Relaxed structures from a DFT study of interstitial F at the C core of the basal 90° Shockley partial in SiC (P63mc)

They can include metastable forms and reference structures, such as a clean host or a free molecule. Learned potentials proposed many of the starting structures, and made any amorphous part.

The defect in the dipole's cell (C448FSi448, charge -1), relaxed in r2SCAN:
897
Lattice="19.5304 -20.1947 -1.4829 17.7455 20.1947 1.5496 0 0 12.3107" pbc="T T T"
C 6.961 -3.096 -0.081
Si 5.356 -2.281 -0.091
C 19.102 -17.969 -0.028
Si 20.901 -17.343 -0.025
C 15.688 -15.427 -0.011
C 20.982 -15.447 -0.001
Si 17.461 -14.802 -0.003
Si 22.775 -14.821 0.007
C 17.499 -12.909 0.017
C 22.813 -12.914 0.03
Si 15.736 -12.279 0.016
Si 21.04 -12.283 0.027
C 10.43 -10.426 0.022
C 15.737 -10.401 0.032
C 21.051 -10.387 0.043
Si 13.963 -9.785 0.031
Si 19.271 -9.759 0.042
C 8.651 -7.967 0.005
C 13.944 -7.91 0.047
Si 10.424 -7.371 0.029
C 10.427 -5.533 0.044
C 31.814 -5.315 0.03
Si 6.924 -4.903 -0.037
Si 28.18 -4.572 0.038
C 33.737 -2.811 -0.003
C 28.17 -2.6 0.003
Si 31.97 -2.15 -0.02
Si 26.388 -12.304 0.051
C 26.399 -10.386 0.056
Si 24.619 -9.74 0.053
C 19.251 -7.863 0.059
C 24.616 -7.824 0.067
C 29.974 -7.82 0.054
Si 15.696 -7.263 0.056
Si 21.021 -7.228 0.066
Si 26.4 -7.172 0.069
C 15.648 -5.381 0.078
C 20.969 -5.337 0.086
C 26.384 -5.252 0.082
Si 12.159 -4.845 0.069
Si 17.393 -4.73 0.085
Si 22.737 -4.69 0.095
C 12.143 -2.986 0.107
C 17.283 -2.838 0.107
C 22.621 -2.798 0.124
Si 10.377 -2.463 0.103
Si 15.484 -2.226 0.112
Si 20.793 -2.187 0.116
Si 26.225 -2.074 0.133
C 15.259 -0.339 0.138
C 20.575 -0.304 0.134
Si 18.767 0.321 0.122
Si 13.424 0.266 0.17
Si 24.045 0.369 0.194
C 8.563 -1.12 0.254
C 10.044 -0.654 0.256
C 25.839 -0.22 0.301
C 29.621 -0.195 1.304
Si 7.943 -2.455 1.355
C 2.939 -0.315 1.422
Si 4.776 0.295 1.372
Si 31.412 0.385 1.427
C 4.938 2.19 1.448
Si 18.244 -17.333 1.513
C 23.653 -15.459 1.544
C 18.327 -15.441 1.533
Si 14.832 -14.78 1.531
Si 20.109 -14.81 1.54
Si 7.771 -7.363 1.542
C 7.788 -5.519 1.524
C 4.44 -2.868 1.466
C 31 -2.758 1.532
Si 2.721 -2.212 1.461
Si 34.673 -2.185 1.53
Si 29.21 -2.05 1.502
C 34.88 -0.291 1.493
Si 36.685 0.333 1.506
C 31.585 2.273 1.5
Si 6.772 2.788 1.466
Si 33.359 2.88 1.515
Si 28.164 3.017 1.526
C 6.815 4.697 1.505
C 28.177 4.864 1.541
Si 29.947 5.447 1.54
Si 10.43 10.443 1.546
C 15.801 12.31 1.533
C 21.093 12.271 1.538
Si 17.587 12.932 1.53
Si 22.865 12.871 1.538
Si 12.244 12.977 1.531
C 22.893 14.729 1.517
C 17.647 14.825 1.511
Si 14.102 15.486 1.507
Si 19.441 15.453 1.507
C 19.558 17.35 1.479
Si 17.817 17.996 1.477
C 14.857 -12.898 1.551
C 20.15 -12.91 1.561
C 25.484 -12.925 1.583
Si 13.091 -12.277 1.551
Si 18.382 -12.283 1.56
Si 23.709 -12.284 1.574
C 13.089 -10.414 1.567
C 18.388 -10.394 1.576
C 23.723 -10.379 1.588
Si 11.313 -9.815 1.564
Si 16.613 -9.767 1.575
Si 21.94 -9.749 1.586
Si 27.291 -9.738 1.598
C 11.305 -7.958 1.574
C 16.59 -7.879 1.593
C 21.928 -7.846 1.602
C 27.297 -7.811 1.604
Si 13.055 -7.309 1.59
Si 18.351 -7.243 1.6
Si 23.706 -7.205 1.608
Si 29.081 -7.166 1.592
C 13.027 -5.443 1.615
C 18.297 -5.356 1.62
C 23.666 -5.306 1.627
C 29.094 -5.232 1.579
Si 9.561 -4.95 1.589
Si 14.753 -4.758 1.621
Si 20.054 -4.713 1.628
Si 30.926 -4.658 1.566
Si 25.446 -4.642 1.632
C 9.614 -3.142 1.639
Si 18.126 -2.203 1.648
C 10.466 2.084 1.643
C 15.932 2.199 1.64
C 21.246 2.228 1.643
C 26.429 2.387 1.639
Si 12.276 2.758 1.638
Si 17.694 2.834 1.633
Si 22.984 2.875 1.644
C 12.226 4.669 1.6
C 17.61 4.724 1.608
C 22.919 4.758 1.61
Si 8.625 5.295 1.56
Si 14.011 5.326 1.599
Si 19.375 5.363 1.606
Si 24.661 5.428 1.596
C 8.634 7.23 1.557
C 13.988 7.238 1.578
C 19.337 7.256 1.583
C 24.641 7.296 1.578
C 29.954 7.313 1.559
Si 12.202 7.866 1.569
Si 17.556 7.878 1.578
Si 22.868 7.891 1.58
Si 28.179 7.915 1.562
C 12.206 9.781 1.552
C 17.55 9.77 1.558
C 22.855 9.76 1.564
Si 15.777 10.407 1.552
Si 21.086 10.391 1.558
Si 26.398 10.372 1.565
C 14.661 -2.865 1.651
C 19.936 -2.821 1.651
C 25.351 -2.744 1.669
Si 12.868 -2.276 1.655
Si 23.486 -2.155 1.668
C 12.554 -0.389 1.725
C 17.92 -0.318 1.661
C 23.218 -0.278 1.719
Si 16.101 0.304 1.668
Si 21.416 0.338 1.678
F 8.052 0.419 1.733
Si 10.641 0.162 1.798
Si 26.622 0.543 1.883
Si 28.832 0.547 2.807
Si 6.948 -4.843 3.04
C 7.037 -2.963 2.982
Si 5.351 -2.251 2.991
C 5.537 -0.329 2.956
C 32.237 -0.263 2.98
Si 2.071 0.324 2.969
Si 34.036 0.348 3.026
C 2.236 2.217 2.994
C 29.007 2.392 3.043
Si 4.05 2.835 2.997
Si 30.766 2.941 3.047
Si 5.924 5.356 3.049
C 14.978 14.842 3.049
Si 22.08 15.421 3.046
Si 16.783 15.466 3.045
C 16.897 17.364 3.021
C 19.099 -17.969 3.051
Si 20.896 -17.342 3.055
C 15.688 -15.427 3.067
C 20.98 -15.446 3.077
Si 17.462 -14.802 3.074
Si 22.771 -14.816 3.087
C 17.499 -12.909 3.095
C 22.812 -12.91 3.109
Si 15.736 -12.279 3.094
Si 21.039 -12.281 3.104
Si 26.384 -12.298 3.132
C 10.429 -10.425 3.101
C 15.737 -10.401 3.11
C 21.05 -10.386 3.121
C 26.398 -10.382 3.134
Si 13.963 -9.785 3.11
Si 19.271 -9.758 3.119
Si 24.617 -9.738 3.131
C 8.65 -7.964 3.088
C 13.945 -7.91 3.127
C 19.251 -7.863 3.136
C 24.615 -7.823 3.145
C 29.974 -7.819 3.132
Si 10.424 -7.37 3.116
Si 15.696 -7.262 3.134
Si 21.021 -7.227 3.143
Si 26.4 -7.171 3.146
C 10.419 -5.53 3.139
C 31.815 -5.314 3.108
Si 28.181 -4.572 3.116
C 33.738 -2.811 3.074
C 28.17 -2.599 3.081
Si 31.97 -2.15 3.058
Si 7.247 0.409 3.095
C 34.204 2.238 3.052
C 7.588 2.263 3.117
C 9.515 4.644 3.124
C 14.928 4.707 3.144
C 20.273 4.736 3.149
C 25.544 4.828 3.136
C 30.811 4.812 3.074
Si 11.311 5.3 3.131
Si 16.703 5.35 3.142
Si 22.028 5.38 3.145
Si 27.299 5.462 3.091
C 11.308 7.226 3.11
C 16.668 7.25 3.12
C 21.994 7.264 3.123
C 27.294 7.32 3.1
Si 9.529 7.874 3.096
Si 14.882 7.871 3.113
Si 20.218 7.881 3.12
Si 25.519 7.908 3.113
C 9.536 9.797 3.086
C 14.881 9.772 3.094
C 20.206 9.763 3.101
C 25.511 9.764 3.107
Si 13.105 10.418 3.088
Si 18.439 10.403 3.094
Si 23.738 10.38 3.101
C 23.74 12.249 3.083
C 13.128 12.331 3.072
C 18.458 12.299 3.074
Si 14.922 12.945 3.068
Si 20.237 12.918 3.072
C 20.292 14.808 3.051
C 15.649 -5.38 3.156
C 20.969 -5.337 3.163
C 26.384 -5.251 3.16
Si 12.138 -4.827 3.151
Si 17.393 -4.729 3.162
Si 22.737 -4.69 3.172
C 12.084 -2.939 3.193
C 17.281 -2.836 3.185
C 22.622 -2.797 3.201
Si 10.308 -2.423 3.197
Si 15.481 -2.222 3.189
Si 20.793 -2.186 3.193
Si 26.225 -2.074 3.211
C 15.246 -0.336 3.211
C 20.576 -0.303 3.212
Si 13.403 0.268 3.241
Si 18.767 0.322 3.198
C 13.23 2.166 3.183
C 18.602 2.214 3.176
C 23.865 2.259 3.189
Si 9.509 2.709 3.158
Si 15.006 2.812 3.172
Si 20.353 2.85 3.176
Si 25.568 2.968 3.175
Si 24.045 0.369 3.272
C 25.84 -0.22 3.378
C 9.857 -0.577 3.463
C 8.278 -0.546 4.202
C 29.622 -0.195 4.381
C 4.443 -2.87 4.539
Si 7.885 -2.384 4.522
Si 2.716 -2.213 4.542
C 2.893 -0.312 4.519
Si 4.689 0.315 4.505
Si 31.412 0.385 4.505
C 18.005 19.893 4.528
Si 18.243 -17.333 4.592
C 18.326 -15.441 4.611
C 23.644 -15.448 4.63
Si 14.832 -14.78 4.609
Si 20.108 -14.809 4.619
C 14.857 -12.898 4.629
C 20.15 -12.91 4.639
Si 13.091 -12.277 4.629
Si 18.382 -12.282 4.637
C 13.089 -10.414 4.644
Si 11.314 -9.814 4.643
Si 7.77 -7.347 4.617
C 7.782 -5.493 4.601
Si 30.926 -4.658 4.643
C 31 -2.758 4.61
Si 34.672 -2.185 4.608
Si 29.21 -2.05 4.58
C 34.878 -0.291 4.571
Si 36.682 0.333 4.586
C 4.903 2.214 4.551
C 31.585 2.273 4.578
Si 6.724 2.877 4.61
Si 33.359 2.88 4.593
Si 28.165 3.018 4.604
C 6.792 4.755 4.618
C 28.177 4.864 4.619
Si 8.617 5.311 4.649
Si 29.947 5.447 4.618
C 8.633 7.24 4.637
C 29.954 7.314 4.637
Si 12.202 7.867 4.647
Si 28.179 7.916 4.64
C 12.206 9.782 4.63
C 17.55 9.77 4.636
C 22.856 9.762 4.643
Si 10.43 10.444 4.624
Si 15.777 10.408 4.63
Si 21.09 10.397 4.635
Si 26.397 10.373 4.646
C 15.801 12.31 4.61
C 21.102 12.283 4.615
Si 17.587 12.933 4.609
Si 22.878 12.89 4.615
Si 12.244 12.977 4.608
C 17.647 14.826 4.589
C 22.916 14.766 4.594
Si 14.102 15.486 4.584
Si 19.441 15.454 4.585
C 19.556 17.353 4.558
Si 17.814 17.996 4.555
C 25.478 -12.908 4.671
Si 23.704 -12.277 4.656
C 18.388 -10.394 4.654
C 23.72 -10.375 4.667
Si 16.613 -9.767 4.653
Si 21.939 -9.747 4.664
Si 27.291 -9.737 4.677
C 11.307 -7.957 4.654
C 16.591 -7.879 4.67
C 21.927 -7.845 4.68
C 27.297 -7.81 4.682
Si 13.055 -7.303 4.665
Si 18.352 -7.243 4.677
Si 23.706 -7.204 4.686
Si 29.081 -7.165 4.67
C 13.024 -5.431 4.687
C 18.298 -5.356 4.697
C 23.666 -5.306 4.705
C 29.094 -5.232 4.657
Si 9.544 -4.918 4.67
Si 14.753 -4.755 4.697
Si 20.054 -4.712 4.706
Si 25.446 -4.642 4.709
C 9.557 -3.084 4.724
C 14.655 -2.863 4.724
C 19.937 -2.82 4.728
C 25.352 -2.743 4.746
Si 12.865 -2.265 4.736
Si 18.127 -2.202 4.724
Si 23.487 -2.155 4.745
C 17.919 -0.317 4.735
Si 16.1 0.306 4.74
C 10.491 2.088 4.717
C 15.933 2.2 4.714
C 21.247 2.229 4.72
C 26.429 2.387 4.716
Si 12.29 2.764 4.712
Si 17.695 2.835 4.709
Si 22.984 2.876 4.722
C 12.229 4.673 4.677
C 17.611 4.725 4.685
C 22.919 4.759 4.688
Si 14.014 5.329 4.677
Si 19.375 5.364 4.683
Si 24.661 5.428 4.674
C 13.989 7.24 4.655
C 19.337 7.256 4.662
C 24.641 7.296 4.656
Si 17.556 7.879 4.656
Si 22.867 7.892 4.658
C 12.563 -0.382 4.808
C 23.218 -0.278 4.796
Si 21.417 0.338 4.755
Si 10.677 0.176 4.912
Si 26.622 0.543 4.96
Si 7.474 0.229 5.854
Si 28.832 0.547 5.885
C 5.6 -0.345 5.98
C 19.096 -17.968 6.132
Si 20.892 -17.34 6.139
C 15.688 -15.427 6.144
Si 6.943 -4.842 6.13
C 7.017 -2.969 6.085
Si 5.339 -2.251 6.072
Si 31.969 -2.15 6.136
C 32.237 -0.263 6.058
Si 2.051 0.326 6.063
Si 34.036 0.348 6.105
C 7.662 2.138 6.078
C 2.222 2.221 6.08
C 34.203 2.238 6.131
C 29.007 2.392 6.121
Si 4.029 2.848 6.087
Si 30.766 2.941 6.124
Si 5.91 5.383 6.143
C 13.128 12.331 6.15
Si 14.922 12.946 6.146
Si 20.239 12.921 6.15
C 14.978 14.842 6.127
C 20.294 14.81 6.128
Si 22.08 15.426 6.126
Si 16.783 15.466 6.124
C 16.897 17.365 6.1
C 20.977 -15.445 6.158
Si 17.461 -14.802 6.153
Si 22.767 -14.815 6.17
C 17.499 -12.909 6.172
C 22.809 -12.909 6.189
Si 15.736 -12.279 6.171
Si 21.038 -12.281 6.184
Si 26.386 -12.296 6.213
C 10.427 -10.423 6.178
C 15.737 -10.401 6.188
C 21.05 -10.386 6.199
C 26.399 -10.381 6.214
Si 13.963 -9.784 6.186
Si 19.271 -9.758 6.197
Si 24.618 -9.738 6.21
C 8.649 -7.953 6.163
C 13.945 -7.907 6.201
C 19.251 -7.863 6.214
C 24.616 -7.822 6.223
C 29.974 -7.819 6.21
Si 10.422 -7.359 6.188
Si 15.697 -7.261 6.21
Si 21.021 -7.227 6.221
Si 26.4 -7.171 6.225
C 10.417 -5.512 6.206
C 15.649 -5.379 6.231
C 20.97 -5.337 6.241
C 26.384 -5.251 6.238
C 31.814 -5.314 6.185
Si 12.142 -4.823 6.228
Si 17.394 -4.729 6.239
Si 22.738 -4.69 6.25
Si 28.181 -4.572 6.194
C 33.737 -2.811 6.152
C 28.17 -2.599 6.158
Si 9.536 2.701 6.217
Si 15.013 2.815 6.249
C 9.52 4.639 6.197
C 14.932 4.71 6.221
C 20.273 4.736 6.227
C 25.543 4.828 6.214
C 30.811 4.812 6.152
Si 11.315 5.3 6.208
Si 16.705 5.352 6.219
Si 22.028 5.38 6.223
Si 27.298 5.462 6.169
C 11.308 7.226 6.188
C 16.669 7.252 6.198
C 21.994 7.265 6.2
C 27.293 7.321 6.178
Si 9.529 7.876 6.176
Si 14.883 7.873 6.191
Si 20.218 7.883 6.197
Si 25.518 7.909 6.191
C 9.537 9.799 6.164
C 14.882 9.773 6.172
C 20.207 9.767 6.178
C 25.51 9.767 6.185
Si 13.105 10.419 6.166
Si 18.439 10.404 6.171
Si 23.738 10.386 6.178
C 18.46 12.3 6.151
C 23.741 12.258 6.16
C 12.09 -2.939 6.267
C 17.283 -2.837 6.26
C 22.622 -2.797 6.279
Si 10.323 -2.408 6.286
Si 15.484 -2.221 6.263
Si 20.794 -2.186 6.27
Si 26.225 -2.074 6.288
C 15.257 -0.336 6.285
C 20.577 -0.303 6.288
Si 13.424 0.273 6.32
Si 18.769 0.322 6.273
Si 24.045 0.369 6.349
C 13.241 2.169 6.258
C 18.603 2.215 6.252
C 23.864 2.259 6.267
Si 20.353 2.85 6.253
Si 25.568 2.968 6.253
C 25.84 -0.22 6.456
C 9.908 -0.567 6.555
C 8.331 -0.554 7.215
C 29.621 -0.195 7.459
Si 4.749 0.304 7.548
C 4.448 -2.869 7.624
Si 7.898 -2.383 7.631
Si 2.724 -2.212 7.622
C 2.923 -0.313 7.583
Si 31.411 0.385 7.583
C 4.924 2.201 7.606
Si 6.763 2.802 7.615
C 19.558 17.351 7.638
Si 17.814 17.996 7.636
C 17.993 19.893 7.613
Si 18.241 -17.332 7.672
C 23.652 -15.461 7.702
C 18.325 -15.44 7.69
Si 14.832 -14.779 7.686
Si 20.106 -14.809 7.698
C 14.857 -12.898 7.706
C 20.148 -12.909 7.718
C 25.484 -12.93 7.742
Si 13.091 -12.277 7.706
Si 18.381 -12.282 7.716
Si 23.709 -12.285 7.732
C 13.089 -10.413 7.72
C 18.388 -10.394 7.732
C 23.724 -10.38 7.744
Si 11.314 -9.813 7.717
Si 16.613 -9.767 7.73
Si 21.941 -9.749 7.742
C 11.307 -7.956 7.724
C 16.591 -7.879 7.747
Si 7.769 -7.342 7.698
Si 13.056 -7.304 7.74
Si 29.081 -7.165 7.748
C 7.783 -5.487 7.684
C 29.094 -5.231 7.734
Si 9.547 -4.917 7.748
Si 30.926 -4.658 7.721
C 31 -2.758 7.688
Si 34.671 -2.185 7.686
Si 29.21 -2.05 7.657
C 34.876 -0.291 7.652
Si 36.678 0.334 7.669
C 31.585 2.273 7.656
Si 33.359 2.88 7.671
Si 28.165 3.017 7.681
C 6.807 4.709 7.661
C 28.177 4.864 7.697
Si 8.621 5.299 7.721
Si 29.947 5.447 7.695
C 8.632 7.233 7.713
C 13.99 7.241 7.733
C 19.338 7.257 7.739
C 24.641 7.296 7.733
C 29.953 7.314 7.715
Si 12.203 7.867 7.725
Si 17.557 7.88 7.733
Si 22.868 7.894 7.735
Si 28.178 7.917 7.718
C 12.206 9.782 7.707
C 17.55 9.771 7.714
C 22.856 9.765 7.72
Si 10.43 10.445 7.702
Si 15.777 10.408 7.707
Si 21.09 10.399 7.713
Si 26.397 10.38 7.722
C 15.802 12.311 7.688
C 21.103 12.284 7.693
Si 17.588 12.933 7.686
Si 22.877 12.892 7.695
Si 12.244 12.977 7.686
C 17.648 14.826 7.666
C 22.914 14.767 7.673
Si 14.102 15.486 7.662
Si 19.443 15.454 7.664
Si 27.292 -9.737 7.755
C 21.928 -7.846 7.758
C 27.297 -7.81 7.76
Si 18.352 -7.243 7.755
Si 23.706 -7.204 7.764
C 13.026 -5.433 7.761
C 18.299 -5.356 7.774
C 23.666 -5.306 7.783
Si 14.756 -4.757 7.773
Si 20.055 -4.713 7.783
Si 25.446 -4.642 7.787
C 9.57 -3.088 7.795
C 14.664 -2.865 7.798
C 19.939 -2.821 7.805
C 25.352 -2.744 7.824
Si 12.878 -2.267 7.813
Si 18.13 -2.203 7.8
Si 23.486 -2.155 7.823
C 17.925 -0.317 7.811
Si 16.111 0.306 7.815
Si 21.416 0.338 7.832
C 10.51 2.091 7.785
C 15.937 2.201 7.792
C 21.246 2.228 7.798
C 26.429 2.387 7.794
Si 12.301 2.768 7.788
Si 17.697 2.836 7.787
Si 22.984 2.875 7.799
C 12.235 4.675 7.754
C 17.612 4.726 7.763
C 22.918 4.758 7.765
Si 14.017 5.331 7.754
Si 19.376 5.364 7.761
Si 24.661 5.428 7.752
C 12.597 -0.382 7.882
C 23.218 -0.278 7.874
Si 10.728 0.181 7.994
Si 26.622 0.543 8.038
Si 7.493 0.246 8.817
C 5.626 -0.346 9.04
Si 28.832 0.547 8.962
C 32.236 -0.263 9.136
Si 2.076 0.323 9.133
C 7.675 2.142 9.114
C 19.101 -17.968 9.208
Si 20.899 -17.343 9.212
C 15.687 -15.427 9.222
C 20.98 -15.447 9.233
Si 17.46 -14.802 9.231
Si 22.773 -14.821 9.243
Si 15.735 -12.279 9.249
C 8.652 -7.964 9.234
Si 6.955 -4.813 9.222
C 7.057 -2.945 9.21
C 33.737 -2.811 9.231
C 28.17 -2.599 9.236
Si 5.377 -2.255 9.155
Si 31.969 -2.15 9.214
Si 34.034 0.348 9.184
C 2.236 2.218 9.153
C 34.202 2.238 9.21
C 29.007 2.392 9.199
Si 4.052 2.832 9.155
Si 30.766 2.941 9.202
C 30.811 4.812 9.229
Si 5.925 5.348 9.206
Si 27.298 5.462 9.246
C 9.537 9.797 9.242
C 14.882 9.773 9.249
Si 13.105 10.419 9.244
Si 18.439 10.404 9.249
C 13.128 12.331 9.227
C 18.46 12.3 9.229
C 23.742 12.259 9.238
Si 14.922 12.945 9.224
Si 20.24 12.922 9.229
C 14.978 14.842 9.204
C 20.296 14.81 9.207
Si 22.083 15.429 9.209
Si 16.782 15.466 9.201
C 16.896 17.364 9.178
C 17.498 -12.909 9.25
C 22.812 -12.914 9.265
Si 21.04 -12.282 9.261
Si 26.388 -12.305 9.286
C 10.429 -10.425 9.254
C 15.737 -10.401 9.265
C 21.051 -10.387 9.277
C 26.399 -10.386 9.29
Si 13.963 -9.785 9.263
Si 19.271 -9.759 9.275
Si 24.619 -9.74 9.287
C 13.946 -7.911 9.276
C 19.251 -7.863 9.292
C 24.616 -7.824 9.3
C 29.974 -7.82 9.287
Si 10.424 -7.366 9.262
Si 15.698 -7.263 9.287
Si 21.022 -7.228 9.299
Si 26.4 -7.172 9.302
C 10.421 -5.526 9.277
C 15.652 -5.382 9.307
C 20.969 -5.337 9.319
C 26.384 -5.251 9.315
C 31.814 -5.315 9.263
Si 12.144 -4.829 9.304
Si 17.396 -4.73 9.316
Si 22.737 -4.69 9.328
Si 28.18 -4.572 9.271
C 12.106 -2.948 9.338
C 17.288 -2.838 9.336
Si 15.493 -2.224 9.339
Si 20.793 -2.187 9.348
C 13.248 2.168 9.335
C 18.601 2.214 9.332
C 23.864 2.258 9.345
Si 9.547 2.69 9.285
Si 15.016 2.816 9.327
Si 20.352 2.85 9.332
Si 25.568 2.968 9.331
C 9.526 4.633 9.272
C 14.934 4.71 9.299
C 20.273 4.736 9.305
C 25.543 4.828 9.291
Si 11.318 5.298 9.285
Si 16.706 5.352 9.297
Si 22.027 5.38 9.3
C 11.309 7.225 9.265
C 16.67 7.252 9.275
C 21.994 7.265 9.277
C 27.293 7.32 9.255
Si 9.53 7.872 9.253
Si 14.883 7.873 9.269
Si 20.218 7.883 9.274
Si 25.518 7.909 9.267
C 20.208 9.767 9.255
C 25.51 9.767 9.26
Si 23.739 10.387 9.256
C 22.622 -2.798 9.357
Si 10.337 -2.417 9.357
Si 26.225 -2.074 9.366
C 15.276 -0.337 9.359
C 20.576 -0.304 9.367
Si 13.453 0.27 9.393
Si 18.768 0.321 9.353
Si 24.045 0.369 9.427
C 25.839 -0.22 9.534
C 9.95 -0.569 9.587
C 8.396 -0.502 10.131
C 29.621 -0.195 10.537
Si 4.785 0.288 10.62
Si 18.243 -17.332 10.747
C 4.438 -2.877 10.691
Si 2.725 -2.214 10.693
Si 29.21 -2.05 10.735
C 2.942 -0.316 10.659
C 34.88 -0.291 10.727
Si 36.685 0.334 10.743
Si 31.411 0.385 10.661
C 4.941 2.188 10.681
C 31.584 2.273 10.734
Si 6.783 2.776 10.68
Si 33.358 2.881 10.749
C 6.817 4.69 10.737
C 17.647 14.825 10.743
Si 14.102 15.486 10.74
Si 19.441 15.453 10.741
C 19.556 17.351 10.713
Si 17.815 17.996 10.712
C 18.006 19.893 10.688
C 23.655 -15.464 10.777
C 18.326 -15.441 10.767
Si 14.832 -14.779 10.764
Si 20.108 -14.81 10.774
C 14.857 -12.898 10.784
C 20.15 -12.91 10.795
C 25.486 -12.933 10.816
Si 13.091 -12.277 10.784
Si 18.382 -12.282 10.793
Si 23.711 -12.287 10.808
C 13.09 -10.414 10.798
C 18.388 -10.394 10.809
C 23.724 -10.382 10.821
Si 11.314 -9.816 10.795
Si 16.613 -9.767 10.808
Si 21.941 -9.75 10.819
Si 27.292 -9.74 10.831
C 11.307 -7.96 10.801
C 16.59 -7.879 10.825
C 21.928 -7.847 10.835
C 27.297 -7.812 10.837
Si 7.773 -7.361 10.768
Si 13.057 -7.31 10.816
Si 18.351 -7.243 10.833
Si 23.706 -7.205 10.842
Si 29.081 -7.166 10.825
C 7.79 -5.52 10.753
C 13.032 -5.444 10.834
C 29.094 -5.232 10.812
Si 9.549 -4.931 10.816
Si 14.759 -4.76 10.849
Si 30.926 -4.658 10.799
C 31 -2.758 10.766
Si 34.673 -2.185 10.763
Si 28.164 3.017 10.759
C 12.235 4.673 10.831
C 17.611 4.724 10.841
C 22.918 4.758 10.843
C 28.177 4.864 10.774
Si 8.626 5.292 10.795
Si 14.016 5.33 10.832
Si 19.375 5.363 10.839
Si 24.661 5.428 10.829
Si 29.947 5.447 10.773
C 8.634 7.228 10.79
C 13.99 7.24 10.81
C 19.337 7.256 10.816
C 24.641 7.296 10.81
C 29.954 7.314 10.792
Si 12.203 7.866 10.802
Si 17.557 7.879 10.811
Si 22.868 7.892 10.812
Si 28.179 7.915 10.795
C 12.207 9.781 10.785
C 17.55 9.77 10.791
C 22.856 9.762 10.796
Si 10.431 10.443 10.779
Si 15.777 10.408 10.785
Si 21.091 10.398 10.791
Si 26.398 10.374 10.796
C 15.801 12.31 10.765
C 21.104 12.284 10.771
Si 17.587 12.932 10.764
Si 22.88 12.895 10.773
Si 12.244 12.977 10.764
C 22.922 14.769 10.753
C 18.298 -5.357 10.853
C 23.666 -5.307 10.861
Si 20.054 -4.713 10.861
Si 25.445 -4.642 10.865
C 9.618 -3.122 10.859
C 14.675 -2.87 10.873
C 19.937 -2.821 10.884
C 25.351 -2.744 10.902
Si 8 -2.272 10.864
Si 12.89 -2.282 10.889
Si 18.127 -2.203 10.88
Si 23.486 -2.155 10.901
C 12.635 -0.392 10.942
C 17.922 -0.318 10.894
Si 16.106 0.304 10.9
Si 21.416 0.338 10.911
C 10.519 2.072 10.86
C 15.933 2.199 10.874
C 21.246 2.228 10.876
C 26.429 2.387 10.872
Si 12.3 2.764 10.864
Si 17.695 2.835 10.867
Si 22.984 2.875 10.877
C 23.217 -0.279 10.952
Si 10.789 0.145 11.031
Si 26.622 0.543 11.116
Si 7.574 0.187 11.839
Si 28.831 0.547 12.04
C 5.667 -0.375 12.125
C 32.237 -0.263 12.213
Si 2.081 0.322 12.202
C 7.694 2.111 12.203
C 2.241 2.217 12.227
Si 4.059 2.83 12.223
Si 34.036 0.349 12.26
C 34.204 2.239 12.286
C 29.007 2.392 12.276
Si 30.766 2.941 12.28
C 9.526 4.632 12.347
C 30.811 4.812 12.307
Si 5.929 5.344 12.276
Si 27.299 5.462 12.324
C 11.309 7.224 12.342
C 27.294 7.32 12.332
Si 9.53 7.871 12.329
Si 14.882 7.871 12.347
Si 25.519 7.908 12.345
C 9.537 9.796 12.319
C 14.882 9.772 12.327
C 20.206 9.763 12.331
C 25.511 9.765 12.338
Si 13.105 10.418 12.321
Si 18.439 10.403 12.326
Si 23.738 10.381 12.332
C 23.741 12.249 12.315
C 13.128 12.331 12.305
C 18.458 12.298 12.305
Si 14.922 12.945 12.301
Si 20.237 12.918 12.305
C 14.978 14.842 12.282
C 20.291 14.806 12.283
Si 22.078 15.42 12.281
Si 16.783 15.466 12.279
C 16.897 17.364 12.255
C 13.232 2.165 12.421
C 18.601 2.214 12.41
C 23.864 2.259 12.422
Si 9.543 2.686 12.355
Si 15.007 2.812 12.408
Si 20.352 2.85 12.409
Si 25.568 2.968 12.408
C 14.929 4.707 12.377
C 20.272 4.736 12.382
C 25.543 4.828 12.369
Si 11.316 5.296 12.361
Si 16.704 5.35 12.375
Si 22.027 5.38 12.378
C 16.669 7.25 12.353
C 21.994 7.264 12.355
Si 20.218 7.881 12.351
C 18.01 19.893 13.762
